Relaxed structures from a DFT study of Ti on Ga's site at the I1 stacking fault on (0001) in GaN (P63mc)

They can include metastable forms and reference structures, such as a clean host or a free molecule. Learned potentials proposed many of the starting structures, and made any amorphous part.

A guest at one site (Ga107N108Ti, charge +1), relaxed in r2SCAN:
216
Lattice="9.551 -5.5143 0 0 11.0286 0 -1.5918 0.9191 23.3344" pbc="T T T"
Ga 1.592 2.757 -0.002
N 4.775 -2.758 1.952
N 7.959 -2.758 1.953
N 0 0 1.953
N 3.183 0 1.953
N 6.367 0 1.952
N 1.592 2.757 1.955
N 4.775 2.757 1.953
N 7.959 2.757 1.952
N 0 5.514 1.953
N 3.183 5.514 1.953
N 6.367 5.514 1.952
N 1.592 8.271 1.952
Ga 6.367 -3.677 2.585
Ga 1.592 -0.92 2.585
Ga 4.776 -0.92 2.585
Ga 7.959 -0.919 2.585
Ga -0.001 1.837 2.586
Ga 3.184 1.837 2.586
Ga 6.368 1.838 2.585
Ga 1.592 4.595 2.586
Ga 4.776 4.595 2.585
Ga 7.959 4.595 2.585
Ga 0 7.352 2.585
Ga 3.184 7.352 2.585
N 6.367 -3.677 4.544
N 4.775 -0.92 4.544
N 7.958 -0.919 4.544
N -0.001 1.837 4.548
N 3.184 1.837 4.548
N 6.367 1.838 4.544
N 1.592 4.595 4.548
N 4.776 4.595 4.544
N 7.959 4.595 4.544
N 0 7.352 4.544
N 3.184 7.352 4.544
N 1.592 10.108 4.544
Ga 4.775 -2.758 5.174
Ga 7.956 -2.756 5.172
Ga 3.184 -0.003 5.171
Ga 6.366 0 5.174
Ga 1.592 2.757 5.169
Ga 4.778 2.758 5.172
Ga 7.959 2.757 5.174
Ga -0.003 5.516 5.171
Ga 3.186 5.516 5.172
Ga 6.368 5.514 5.174
Ga 1.592 8.27 5.174
Ga -0.001 11.025 5.171
N 4.775 -2.758 7.134
N 7.957 -2.757 7.136
N 3.184 -0.002 7.136
N 6.367 0 7.134
N 1.591 2.757 7.144
N 4.777 2.757 7.136
N 7.959 2.757 7.134
N -0.002 5.515 7.136
N 3.185 5.515 7.136
N 6.367 5.514 7.134
N 1.591 8.271 7.134
N -0.001 11.026 7.136
Ga -0.01 1.832 7.738
Ga 3.193 1.832 7.738
Ga 1.592 4.606 7.738
Ga 4.778 -0.922 7.766
Ga 7.956 -0.918 7.766
Ga 6.37 1.836 7.766
Ga 4.778 4.597 7.766
Ga 7.956 4.593 7.766
Ga -0.001 7.356 7.766
Ga 3.184 7.356 7.766
Ga 6.364 7.35 7.766
Ga 1.591 10.106 7.766
N 4.776 -0.919 9.724
N 7.957 -0.919 9.724
N 0.008 1.842 9.731
N 3.175 1.842 9.731
N 6.367 1.837 9.724
N 1.591 4.585 9.731
N 4.776 4.596 9.724
N 7.958 4.595 9.724
N 0 7.352 9.724
N 3.183 7.352 9.724
N 6.367 7.351 9.724
N 1.591 10.108 9.724
Ti 1.591 2.757 10.337
Ga 4.775 -2.758 10.367
Ga 7.931 -2.746 10.373
Ga 3.187 -0.03 10.373
Ga 6.363 0.002 10.368
Ga 4.803 2.769 10.373
Ga 7.959 2.757 10.367
Ga -0.024 5.532 10.373
Ga 3.207 5.532 10.373
Ga 6.37 5.516 10.368
Ga 1.591 8.267 10.368
Ga -0.004 10.998 10.373
N 4.775 -2.758 12.317
N 7.957 -2.759 12.317
N 3.185 -0.001 12.317
N 6.367 -0.001 12.317
N 1.591 2.757 12.273
N 4.776 2.756 12.317
N 7.959 2.757 12.317
N 0 5.516 12.317
N 3.183 5.516 12.317
N 6.366 5.514 12.317
N 1.591 8.272 12.317
N -0.002 11.028 12.317
Ga 6.362 -1.837 12.971
Ga 1.591 0.895 12.971
Ga 4.779 0.916 12.971
Ga 7.954 0.922 12.971
Ga -0.021 3.688 12.972
Ga 3.204 3.688 12.971
Ga 6.372 3.678 12.971
Ga 1.591 6.437 12.971
Ga 4.779 6.436 12.971
Ga 7.955 6.431 12.971
Ga -0.002 9.185 12.971
Ga 3.184 9.185 12.971
N 7.958 -4.596 14.914
N 3.183 -1.838 14.915
N 6.367 -1.839 14.915
N 1.591 0.922 14.907
N 4.775 0.919 14.914
N 7.959 0.918 14.915
N 0.002 3.674 14.907
N 3.18 3.674 14.907
N 6.366 3.676 14.915
N 1.591 6.433 14.914
N 4.774 6.433 14.915
N -0.001 9.191 14.915
Ga 4.775 -2.757 15.563
Ga 7.957 -2.759 15.562
Ga 3.185 -0.001 15.562
Ga 6.367 -0.001 15.563
Ga 1.591 2.757 15.562
Ga 4.776 2.755 15.562
Ga 7.959 2.757 15.563
Ga 0 5.516 15.562
Ga 3.182 5.516 15.562
Ga 6.366 5.514 15.563
Ga 1.591 8.272 15.563
Ga -0.003 11.028 15.562
N 4.775 -2.757 17.509
N 7.96 -2.757 17.506
N 0 0 17.506
N 3.182 0 17.506
N 6.367 0 17.508
N 1.591 2.757 17.505
N 4.774 2.757 17.506
N 7.959 2.757 17.509
N 0 5.513 17.506
N 3.183 5.513 17.506
N 6.367 5.514 17.508
N 1.591 8.271 17.508
Ga 7.959 -4.595 18.153
Ga 3.183 -1.838 18.153
Ga 6.367 -1.838 18.153
Ga 1.591 0.919 18.153
Ga 4.775 0.919 18.153
Ga 7.959 0.919 18.153
Ga 0 3.676 18.153
Ga 3.183 3.676 18.153
Ga 6.367 3.676 18.153
Ga 1.591 6.433 18.153
Ga 4.775 6.433 18.153
Ga 0 9.19 18.153
N 7.959 -4.595 20.101
N 3.183 -1.838 20.101
N 6.367 -1.839 20.102
N 1.591 0.919 20.101
N 4.775 0.919 20.101
N 7.959 0.918 20.101
N 0 3.676 20.101
N 3.183 3.676 20.101
N 6.367 3.676 20.101
N 1.591 6.433 20.101
N 4.775 6.433 20.101
N 0 9.191 20.101
Ga 4.775 -2.757 20.742
Ga 7.959 -2.758 20.743
Ga 0 0 20.743
Ga 3.183 0 20.743
Ga 6.367 0 20.742
Ga 1.591 2.757 20.743
Ga 4.775 2.757 20.743
Ga 7.959 2.757 20.742
Ga 0 5.514 20.743
Ga 3.183 5.514 20.743
Ga 6.367 5.514 20.742
Ga 1.591 8.271 20.742
N 4.775 -2.757 22.694
N 7.959 -2.757 22.695
N 0 0 22.695
N 3.183 0 22.695
N 6.367 0 22.695
N 1.591 2.757 22.695
N 4.775 2.757 22.695
N 7.959 2.757 22.695
N 0 5.514 22.695
N 3.183 5.514 22.695
N 6.367 5.514 22.694
N 1.592 8.271 22.694
Ga 3.183 -1.839 23.331
Ga 6.367 -1.838 23.331
Ga -1.592 0.919 23.332
Ga 1.592 0.919 23.332
Ga 4.775 0.919 23.331
Ga 3.183 3.676 23.332
Ga 6.367 3.676 23.331
Ga -1.592 6.433 23.331
Ga 1.591 6.433 23.332
Ga 4.775 6.433 23.331
Ga 0 9.19 23.331

A guest at one site (Ga107N108Ti, charge +1), relaxed in r2SCAN:
216
Lattice="9.551 -5.5143 0 0 11.0286 0 -1.5918 0.9191 23.3344" pbc="T T T"
Ga 4.776 -2.757 0
Ga 7.959 -2.757 0
Ga 0 0 0
Ga 3.184 0 0.001
Ga 6.368 0 0
Ga 1.592 2.757 0
Ga 4.776 2.757 0
Ga 7.959 2.757 0
Ga 0 5.514 0
Ga 3.184 5.514 0
Ga 6.368 5.514 0
Ga 1.592 8.271 0
N 4.776 -2.757 1.952
N 7.959 -2.758 1.952
N 0 0 1.952
N 3.184 0 1.952
N 6.367 0 1.952
N 1.592 2.757 1.952
N 4.776 2.757 1.952
N 7.959 2.757 1.952
N 0 5.514 1.952
N 3.184 5.514 1.952
N 6.367 5.514 1.952
N 1.592 8.271 1.952
Ga 6.367 -3.677 2.588
Ga 1.592 -0.919 2.589
Ga 4.776 -0.919 2.589
Ga 7.959 -0.919 2.588
Ga 0 1.838 2.589
Ga 3.184 1.838 2.589
Ga 6.368 1.838 2.588
Ga 1.592 4.595 2.589
Ga 4.776 4.595 2.588
Ga 7.959 4.595 2.588
Ga 0 7.352 2.588
Ga 3.184 7.352 2.588
N 6.367 -3.677 4.544
N 1.592 -0.919 4.545
N 4.776 -0.919 4.544
N 7.959 -0.919 4.544
N 0 1.838 4.545
N 3.184 1.838 4.545
N 6.368 1.838 4.544
N 1.592 4.595 4.544
N 4.776 4.595 4.544
N 7.959 4.595 4.544
N 0 7.352 4.544
N 3.184 7.352 4.544
Ga 4.776 -2.758 5.176
Ga 7.958 -2.757 5.176
Ga 0 -0.001 5.176
Ga 3.184 -0.001 5.175
Ga 6.368 0 5.176
Ga 1.592 2.757 5.176
Ga 4.777 2.757 5.176
Ga 7.959 2.757 5.176
Ga 0 5.514 5.176
Ga 3.184 5.514 5.176
Ga 6.367 5.514 5.176
Ga 1.592 8.27 5.176
N 4.776 -2.758 7.135
N 7.958 -2.757 7.134
N 0 0 7.136
N 3.184 0 7.136
N 6.368 0 7.135
N 1.592 2.757 7.136
N 4.777 2.758 7.134
N 7.959 2.757 7.135
N 0 5.514 7.135
N 3.184 5.514 7.135
N 6.367 5.514 7.135
N 1.592 8.27 7.134
Ga 6.367 -3.677 7.765
Ga 4.777 -0.92 7.762
Ga 7.959 -0.919 7.765
Ga -0.002 1.839 7.758
Ga 3.186 1.839 7.758
Ga 6.368 1.838 7.765
Ga 1.592 4.597 7.762
Ga 4.776 4.595 7.765
Ga 7.958 4.594 7.762
Ga 0 7.352 7.765
Ga 3.184 7.352 7.765
Ga 1.592 10.107 7.758
N 6.367 -3.676 9.725
N 4.775 -0.919 9.728
N 7.958 -0.919 9.725
N -0.001 1.839 9.725
N 3.186 1.839 9.725
N 6.368 1.839 9.725
N 1.592 4.595 9.728
N 4.777 4.595 9.725
N 7.96 4.595 9.728
N 0.001 7.351 9.725
N 3.184 7.351 9.725
N 1.592 10.108 9.725
Ga 3.186 -0.002 10.327
Ga 1.592 2.76 10.327
Ga -0.002 11.027 10.327
Ga 7.954 -2.754 10.354
Ga 6.369 0.002 10.355
Ga 4.781 2.76 10.354
Ga 7.96 2.755 10.355
Ga -0.002 5.515 10.355
Ga 3.186 5.515 10.355
Ga 6.366 5.516 10.355
Ga 1.592 8.265 10.354
Ga 4.775 8.269 10.355
N 4.775 -2.756 12.315
N 7.957 -2.756 12.315
N 0.016 0.009 12.326
N 3.168 0.009 12.326
N 6.366 0 12.315
N 1.592 2.738 12.326
N 4.778 2.758 12.315
N 7.961 2.758 12.315
N 0 5.513 12.315
N 3.184 5.513 12.315
N 6.369 5.515 12.315
N 1.592 8.269 12.315
Ga 6.363 -1.835 12.963
Ti 1.592 0.919 12.963
Ga 4.801 0.931 12.969
Ga 7.959 0.919 12.962
Ga -0.023 3.692 12.968
Ga 3.207 3.692 12.969
Ga 6.372 3.679 12.963
Ga 1.592 6.428 12.963
Ga 4.776 6.433 12.962
Ga 7.934 6.446 12.968
Ga -0.002 9.162 12.969
Ga 3.186 9.162 12.968
N 7.958 -4.595 14.912
N 6.367 -1.838 14.912
N 1.592 0.919 14.887
N 4.777 0.92 14.912
N 7.959 0.919 14.91
N -0.001 3.677 14.912
N 3.185 3.677 14.912
N 6.368 3.676 14.911
N 1.592 6.433 14.911
N 4.776 6.433 14.91
N 0 9.189 14.912
N 3.184 9.189 14.912
Ga 4.78 -2.761 15.562
Ga 7.956 -2.755 15.564
Ga 3.209 -0.014 15.57
Ga 6.373 -0.002 15.562
Ga 1.592 2.786 15.57
Ga 4.779 2.759 15.564
Ga 7.955 2.754 15.562
Ga -0.001 5.52 15.562
Ga 3.185 5.52 15.562
Ga 6.362 5.512 15.562
Ga 1.592 8.267 15.564
Ga -0.025 11.014 15.57
N 4.775 -2.757 17.506
N 7.959 -2.757 17.507
N 0.002 0.001 17.504
N 3.182 0.001 17.504
N 6.367 0 17.506
N 1.592 2.755 17.504
N 4.776 2.757 17.507
N 7.96 2.757 17.506
N 0 5.514 17.506
N 3.184 5.514 17.506
N 6.368 5.514 17.506
N 1.592 8.271 17.507
Ga 7.957 -4.594 18.156
Ga 6.367 -1.838 18.155
Ga 1.592 0.919 18.156
Ga 4.778 0.921 18.156
Ga 7.959 0.919 18.155
Ga -0.003 3.678 18.156
Ga 3.187 3.678 18.156
Ga 6.368 3.677 18.155
Ga 1.592 6.432 18.155
Ga 4.776 6.433 18.155
Ga 0 9.187 18.156
Ga 3.184 9.187 18.156
N 7.96 -4.596 20.1
N 3.184 -1.838 20.1
N 6.368 -1.838 20.1
N 1.592 0.919 20.099
N 4.775 0.919 20.1
N 7.959 0.919 20.1
N 0.001 3.676 20.1
N 3.183 3.676 20.1
N 6.367 3.676 20.1
N 1.592 6.433 20.1
N 4.776 6.433 20.1
N 0 9.191 20.1
Ga 4.776 -2.757 20.746
Ga 7.959 -2.757 20.746
Ga 0 0 20.746
Ga 3.184 0 20.746
Ga 6.368 0 20.746
Ga 1.592 2.757 20.746
Ga 4.776 2.757 20.746
Ga 7.959 2.757 20.746
Ga 0 5.514 20.745
Ga 3.184 5.514 20.745
Ga 6.367 5.514 20.746
Ga 1.592 8.271 20.746
N 4.776 -2.757 22.694
N 7.959 -2.757 22.694
N 0 0 22.694
N 3.184 0 22.694
N 6.367 0 22.694
N 1.592 2.757 22.694
N 4.776 2.757 22.694
N 7.96 2.757 22.694
N 0 5.514 22.694
N 3.184 5.514 22.694
N 6.368 5.514 22.694
N 1.592 8.271 22.694

A guest at one site (Ga107N108Ti, charge +1), relaxed in r2SCAN:
216
Lattice="9.551 -5.5143 0 0 11.0286 0 -1.5918 0.9191 23.3344" pbc="T T T"
N 4.776 -2.757 1.95
N 7.959 -2.757 1.95
N 0 0 1.951
N 3.184 0 1.955
N 6.368 0 1.951
N 1.592 2.757 1.955
N 4.776 2.757 1.955
N 7.959 2.757 1.95
N 0 5.515 1.95
N 3.184 5.515 1.951
N 6.367 5.515 1.95
N 1.592 8.271 1.95
Ga 6.367 -3.676 2.581
Ga 4.778 -0.921 2.579
Ga 7.96 -0.92 2.581
Ga -0.003 1.837 2.579
Ga 3.184 1.838 2.576
Ga 6.37 1.837 2.579
Ga 1.592 4.598 2.579
Ga 4.776 4.598 2.578
Ga 7.958 4.595 2.581
Ga 0 7.352 2.581
Ga 3.184 7.353 2.581
Ga 1.59 10.108 2.579
N 6.368 -3.676 4.54
N 4.777 -0.92 4.543
N 7.959 -0.919 4.54
N -0.002 1.837 4.543
N 6.369 1.837 4.543
N 1.592 4.597 4.543
N 4.776 4.597 4.543
N 7.959 4.595 4.54
N 0 7.352 4.54
N 3.184 7.352 4.54
N 1.59 10.108 4.543
N 3.184 1.838 4.552
Ga 3.184 -0.011 5.146
Ga 1.582 2.763 5.146
Ga 4.785 2.763 5.146
Ga 7.956 -2.755 5.172
Ga 6.371 -0.002 5.173
Ga 7.963 2.759 5.172
Ga -0.003 5.517 5.172
Ga 3.184 5.518 5.173
Ga 6.371 5.516 5.172
Ga 1.592 8.268 5.172
Ga 4.776 8.268 5.172
Ga -0.003 11.027 5.173
N 4.775 -2.758 7.13
N 7.959 -2.756 7.13
N 3.184 0.008 7.138
N 6.369 -0.001 7.131
N 1.599 2.753 7.138
N 4.768 2.753 7.139
N 7.96 2.758 7.13
N 0 5.514 7.13
N 3.184 5.516 7.131
N 6.368 5.514 7.13
N 1.592 8.271 7.13
N -0.002 11.028 7.131
Ti 3.184 1.838 7.748
Ga 6.368 -3.676 7.775
Ga 4.8 -0.937 7.781
Ga 7.964 -0.921 7.776
Ga -0.028 1.826 7.781
Ga 6.396 1.826 7.781
Ga 1.588 4.626 7.781
Ga 4.779 4.626 7.781
Ga 7.955 4.593 7.776
Ga 0 7.353 7.775
Ga 3.184 7.357 7.776
Ga 1.568 10.091 7.781
N 6.367 -3.676 9.723
N 4.777 -0.92 9.724
N 7.96 -0.919 9.725
N -0.002 1.837 9.724
N 3.184 1.838 9.677
N 6.369 1.837 9.724
N 1.592 4.597 9.724
N 4.776 4.597 9.724
N 7.959 4.595 9.725
N 0 7.352 9.723
N 3.184 7.353 9.725
N 1.59 10.109 9.724
Ga 7.954 -2.755 10.373
Ga 3.184 -0.025 10.374
Ga 6.371 -0.002 10.375
Ga 1.57 2.77 10.374
Ga 4.798 2.77 10.374
Ga 7.964 2.759 10.373
Ga -0.004 5.518 10.373
Ga 3.184 5.519 10.375
Ga 6.372 5.518 10.373
Ga 1.591 8.266 10.373
Ga 4.776 8.266 10.373
Ga -0.004 11.026 10.375
N 4.776 -2.756 12.319
N 7.96 -2.758 12.319
N 0 0 12.319
N 3.184 0.004 12.311
N 6.368 0 12.319
N 1.595 2.755 12.311
N 4.772 2.755 12.311
N 7.959 2.756 12.319
N 0.001 5.514 12.319
N 3.184 5.515 12.319
N 6.367 5.514 12.319
N 1.592 8.272 12.319
Ga 7.958 -4.595 12.97
Ga 6.368 -1.839 12.97
Ga 1.59 0.918 12.968
Ga 4.778 0.918 12.968
Ga 7.96 0.919 12.97
Ga -0.001 3.677 12.969
Ga 3.184 3.678 12.968
Ga 6.369 3.677 12.969
Ga 1.592 6.434 12.97
Ga 4.776 6.434 12.97
Ga -0.001 9.19 12.97
Ga 3.184 9.189 12.969
N 7.959 -4.596 14.915
N 3.184 -1.837 14.913
N 6.368 -1.838 14.915
N 1.592 0.919 14.912
N 4.775 0.919 14.912
N 7.959 0.919 14.915
N 0.001 3.675 14.913
N 3.184 3.676 14.912
N 6.366 3.675 14.913
N 1.592 6.433 14.915
N 4.775 6.433 14.915
N 0 9.19 14.915
Ga 4.776 -2.757 15.56
Ga 7.959 -2.758 15.56
Ga 0 0 15.56
Ga 3.184 0.001 15.56
Ga 6.367 0 15.56
Ga 1.592 2.757 15.56
Ga 4.775 2.757 15.56
Ga 7.959 2.757 15.56
Ga 0 5.514 15.56
Ga 3.184 5.514 15.56
Ga 6.367 5.514 15.56
Ga 1.592 8.272 15.56
N 4.775 -2.757 17.508
N 7.96 -2.757 17.508
N 0 0 17.508
N 3.184 0 17.508
N 6.367 0 17.508
N 1.592 2.757 17.508
N 4.775 2.757 17.508
N 7.959 2.757 17.508
N 0 5.514 17.508
N 3.184 5.514 17.508
N 6.367 5.514 17.508
N 1.592 8.271 17.508
Ga 7.959 -4.595 18.149
Ga 3.184 -1.838 18.149
Ga 6.367 -1.838 18.149
Ga 1.592 0.919 18.15
Ga 4.775 0.919 18.15
Ga 7.959 0.919 18.149
Ga 0 3.676 18.15
Ga 3.184 3.676 18.15
Ga 6.367 3.676 18.149
Ga 1.592 6.433 18.149
Ga 4.775 6.433 18.149
Ga 0 9.191 18.149
N 7.959 -4.595 20.101
N 3.184 -1.838 20.101
N 6.368 -1.838 20.101
N 1.592 0.919 20.102
N 4.775 0.919 20.102
N 7.959 0.919 20.101
N 0 3.676 20.102
N 3.183 3.676 20.102
N 6.367 3.676 20.101
N 1.592 6.433 20.101
N 4.775 6.433 20.101
N 0 9.191 20.101
Ga 4.776 -2.757 20.738
Ga 7.959 -2.757 20.738
Ga 0 0 20.738
Ga 3.184 0 20.739
Ga 6.367 0 20.738
Ga 1.592 2.757 20.739
Ga 4.775 2.757 20.739
Ga 7.959 2.757 20.738
Ga 0 5.514 20.738
Ga 3.184 5.514 20.738
Ga 6.367 5.514 20.738
Ga 1.592 8.271 20.738
N 4.776 -2.757 22.693
N 7.959 -2.757 22.694
N 0 0 22.694
N 3.183 0 22.695
N 6.367 0 22.694
N 1.592 2.757 22.696
N 4.775 2.757 22.695
N 7.959 2.757 22.693
N 0 5.514 22.694
N 3.184 5.514 22.694
N 6.367 5.514 22.693
N 1.592 8.271 22.694
Ga 3.184 -1.838 23.326
Ga 6.367 -1.838 23.326
Ga -1.592 0.919 23.326
Ga 1.592 0.919 23.327
Ga 4.776 0.919 23.326
Ga 0 3.676 23.327
Ga 3.184 3.676 23.327
Ga 6.368 3.676 23.326
Ga -1.592 6.434 23.326
Ga 1.592 6.434 23.326
Ga 4.776 6.434 23.326
Ga 0 9.19 23.326

A guest at one site (Ga107N108Ti, charge +1), relaxed in r2SCAN:
216
Lattice="9.551 -5.5143 0 0 11.0286 0 -1.5918 0.9191 23.3344" pbc="T T T"
Ga 4.776 -2.757 0.003
Ga 7.96 -2.757 0.003
Ga 0.001 0 0.003
Ga 3.184 0 0.004
Ga 6.367 0 0.003
Ga 1.592 2.757 0.004
Ga 4.776 2.757 0.004
Ga 7.96 2.757 0.003
Ga 0 5.514 0.003
Ga 3.184 5.514 0.003
Ga 6.368 5.514 0.003
Ga 1.592 8.271 0.003
N 4.776 -2.757 1.952
N 7.96 -2.758 1.952
N 0.001 0 1.951
N 3.184 0 1.952
N 6.368 0 1.951
N 1.592 2.757 1.952
N 4.776 2.757 1.952
N 7.959 2.757 1.952
N 0.001 5.514 1.952
N 3.184 5.514 1.951
N 6.367 5.514 1.952
N 1.592 8.271 1.952
Ga 6.368 -3.677 2.593
Ga 1.592 -0.919 2.593
Ga 4.776 -0.919 2.593
Ga 7.96 -0.919 2.593
Ga 0 1.838 2.593
Ga 3.184 1.838 2.593
Ga 6.368 1.838 2.593
Ga 1.592 4.595 2.593
Ga 4.776 4.595 2.593
Ga 7.96 4.595 2.593
Ga 0 7.352 2.593
Ga 3.184 7.352 2.593
N 6.368 -3.677 4.545
N 1.592 -0.919 4.545
N 4.776 -0.919 4.545
N 7.96 -0.92 4.545
N 0.001 1.838 4.545
N 3.184 1.838 4.545
N 6.368 1.838 4.545
N 1.592 4.595 4.545
N 4.776 4.595 4.545
N 7.96 4.595 4.544
N 0 7.352 4.545
N 3.184 7.352 4.544
Ga 4.776 -2.758 5.181
Ga 7.96 -2.758 5.181
Ga 0 0 5.182
Ga 3.184 0 5.182
Ga 6.368 0 5.181
Ga 1.592 2.757 5.182
Ga 4.776 2.757 5.182
Ga 7.96 2.757 5.181
Ga 0 5.514 5.181
Ga 3.184 5.514 5.182
Ga 6.368 5.514 5.181
Ga 1.592 8.271 5.181
N 4.776 -2.758 7.136
N 7.96 -2.758 7.137
N 0 0 7.137
N 3.184 0 7.137
N 6.368 -0.001 7.137
N 1.592 2.757 7.138
N 4.776 2.757 7.137
N 7.96 2.757 7.136
N 0.001 5.514 7.137
N 3.184 5.514 7.137
N 6.368 5.514 7.137
N 1.592 8.271 7.137
Ga 6.368 -3.677 7.769
Ga 1.592 -0.92 7.769
Ga 4.776 -0.92 7.769
Ga 7.96 -0.919 7.769
Ga 0 1.838 7.77
Ga 3.184 1.837 7.77
Ga 6.368 1.838 7.769
Ga 1.592 4.595 7.77
Ga 4.776 4.595 7.769
Ga 7.959 4.595 7.769
Ga 0 7.352 7.769
Ga 3.184 7.352 7.769
N 6.368 -3.677 9.728
N 1.592 -0.919 9.729
N 4.776 -0.92 9.728
N 7.96 -0.92 9.729
N 0.001 1.838 9.731
N 3.184 1.838 9.731
N 6.368 1.838 9.728
N 1.592 4.595 9.731
N 4.776 4.595 9.729
N 7.96 4.595 9.728
N 0.001 7.352 9.728
N 3.184 7.352 9.728
Ga 4.776 -2.758 10.357
Ga 7.958 -2.758 10.354
Ga 3.185 -0.002 10.354
Ga 6.368 0 10.356
Ga 1.592 2.757 10.352
Ga 4.778 2.757 10.354
Ga 7.96 2.757 10.357
Ga 0 5.516 10.354
Ga 3.185 5.516 10.354
Ga 6.368 5.514 10.356
Ga 1.592 8.271 10.356
Ga -0.001 11.026 10.354
N 4.776 -2.757 12.318
N 7.958 -2.758 12.322
N 3.185 -0.002 12.322
N 6.367 0 12.318
N 1.592 2.757 12.33
N 4.778 2.756 12.321
N 7.96 2.757 12.318
N 0 5.516 12.322
N 3.185 5.516 12.322
N 6.368 5.514 12.318
N 1.592 8.271 12.318
N -0.001 11.027 12.322
Ga 1.592 0.908 12.928
Ga -0.009 3.682 12.928
Ga 3.194 3.681 12.928
Ga 6.364 -1.837 12.953
Ga 4.779 0.917 12.954
Ga 7.956 0.921 12.953
Ga 6.371 3.678 12.953
Ga 1.592 6.436 12.954
Ga 4.779 6.435 12.953
Ga 7.957 6.431 12.954
Ga 0 9.186 12.953
Ga 3.184 9.186 12.953
N 3.184 -1.839 14.91
N 6.368 -1.838 14.911
N 1.592 0.928 14.92
N 4.778 0.918 14.912
N 7.959 0.919 14.91
N 0.008 3.672 14.92
N 3.177 3.672 14.92
N 6.368 3.677 14.91
N 1.592 6.435 14.912
N 4.777 6.433 14.91
N 7.958 6.432 14.912
N 0.001 9.19 14.91
Ti 1.592 2.757 15.531
Ga 4.776 -2.757 15.555
Ga 7.931 -2.769 15.561
Ga 3.209 -0.019 15.561
Ga 6.372 -0.002 15.556
Ga 4.804 2.745 15.561
Ga 7.96 2.757 15.555
Ga -0.003 5.544 15.561
Ga 3.188 5.544 15.561
Ga 6.364 5.512 15.556
Ga 1.592 8.276 15.556
Ga -0.024 11.01 15.561
N 4.776 -2.757 17.503
N 7.958 -2.758 17.504
N 3.186 -0.001 17.504
N 6.368 0 17.504
N 1.592 2.757 17.459
N 4.778 2.756 17.504
N 7.96 2.757 17.503
N 0 5.516 17.504
N 3.184 5.516 17.504
N 6.368 5.514 17.504
N 1.592 8.271 17.504
N -0.001 11.027 17.504
Ga 6.362 -1.836 18.155
Ga 1.592 0.893 18.156
Ga 4.78 0.917 18.157
Ga 7.955 0.922 18.155
Ga -0.022 3.689 18.156
Ga 3.206 3.689 18.156
Ga 6.373 3.678 18.155
Ga 1.592 6.437 18.157
Ga 4.781 6.437 18.155
Ga 7.956 6.431 18.157
Ga 0 9.185 18.155
Ga 3.185 9.185 18.155
N 7.959 -4.596 20.099
N 3.184 -1.838 20.099
N 6.368 -1.838 20.099
N 1.592 0.922 20.092
N 4.776 0.919 20.099
N 7.96 0.919 20.099
N 0.003 3.675 20.092
N 3.181 3.674 20.092
N 6.367 3.676 20.099
N 1.592 6.433 20.099
N 4.776 6.433 20.099
N 0 9.191 20.099
Ga 4.776 -2.757 20.748
Ga 7.958 -2.759 20.747
Ga 3.186 -0.001 20.747
Ga 6.369 -0.001 20.748
Ga 1.592 2.757 20.747
Ga 4.778 2.756 20.747
Ga 7.96 2.757 20.748
Ga 0.001 5.516 20.747
Ga 3.184 5.516 20.747
Ga 6.367 5.514 20.748
Ga 1.592 8.272 20.748
Ga -0.002 11.028 20.747
N 4.776 -2.757 22.693
N 7.961 -2.757 22.691
N 0.001 0 22.691
N 3.183 0 22.691
N 6.368 0 22.693
N 1.592 2.757 22.69
N 4.775 2.757 22.691
N 7.96 2.757 22.693
N 0 5.513 22.691
N 3.184 5.513 22.691
N 6.368 5.514 22.693
N 1.592 8.271 22.693
